Relaxed structures: P-62m Pt2Ge(10-10) on Pnma TiSi(001)

1 cell of Pt2Ge(10-10) on 1 of TiSi(001), with [0001] along [010]; the film is strained by +2.2% and −3.1% in the plane and +1.1% along its normal. The learned potential PET-MAD placed the film on the substrate, for up to three pairs of terminations. DFT then relaxed up to 6 Å on each side of the interface, with the rest of the substrate held and the rest of the film rigid, and the same atoms of each slab alone.

The interface (6 Ge, 12 Pt, 10 Si and 10 Ti atoms), relaxed in r2SCAN+rVV10:
38
Lattice="3.6269 0 0 0 6.4998 0 0 0 35.84" pbc="T T F"
Si 2.719 0.216 6.557
Ti 0.904 1.908 6.655
Si 2.718 3.554 7.482
Ti 0.905 5.382 7.717
Ti 2.719 1.163 9.005
Si 0.906 2.981 9.04
Si 0.906 6.213 10.116
Ti 2.72 4.403 10.164
Si 2.72 0.286 11.535
Ti 0.907 2.107 11.452
Si 2.72 3.536 12.585
Ti 0.907 5.337 12.644
Ti 2.722 1.143 13.928
Si 0.908 2.961 14.037
Si 0.908 6.169 15.032
Ti 2.722 4.336 15.266
Si 2.722 0.245 16.339
Ti 0.909 2.117 16.461
Ti 0.909 5.415 17.634
Si 2.723 3.472 17.761
Pt 2.724 1.015 18.462
Pt 0.911 3.005 19.279
Ge 2.724 5.348 19.755
Ge 0.91 1.685 21.382
Pt 2.722 3.479 21.433
Pt 0.908 5.748 21.4
Pt 2.717 0.717 22.98
Ge 2.852 4.847 23.45
Pt 0.937 2.861 23.71
Pt 0.911 6.176 25.049
Ge 2.835 1.677 25.242
Pt 2.696 4.009 25.701
Pt 2.692 0.296 27.16
Ge 0.88 4.944 27.315
Pt 0.871 2.486 27.665
Pt 2.688 4.328 28.943
Pt 0.877 0.062 29.29
Ge 2.689 1.827 29.344

The strained slab of P-62m Pt2Ge(10-10) alone (6 Ge and 12 Pt atoms), relaxed in r2SCAN+rVV10:
18
Lattice="3.6269 0 0 0 6.4998 0 0 0 23.04" pbc="T T F"
Ge 2.72 4.828 6.538
Pt 0.899 3.109 6.622
Pt 2.688 0.802 6.953
Pt 0.904 5.461 8.307
Ge 0.879 1.469 8.546
Pt 2.698 3.281 8.796
Pt 2.684 0.465 10.116
Ge 3.427 4.716 10.562
Pt 0.987 2.584 10.941
Pt 0.933 6.114 12.198
Ge 2.858 1.614 12.391
Pt 2.719 3.946 12.85
Pt 2.715 0.234 14.309
Ge 0.903 4.882 14.464
Pt 0.894 2.423 14.814
Pt 2.71 4.266 16.092
Pt 0.9 -0.001 16.439
Ge 2.712 1.764 16.493
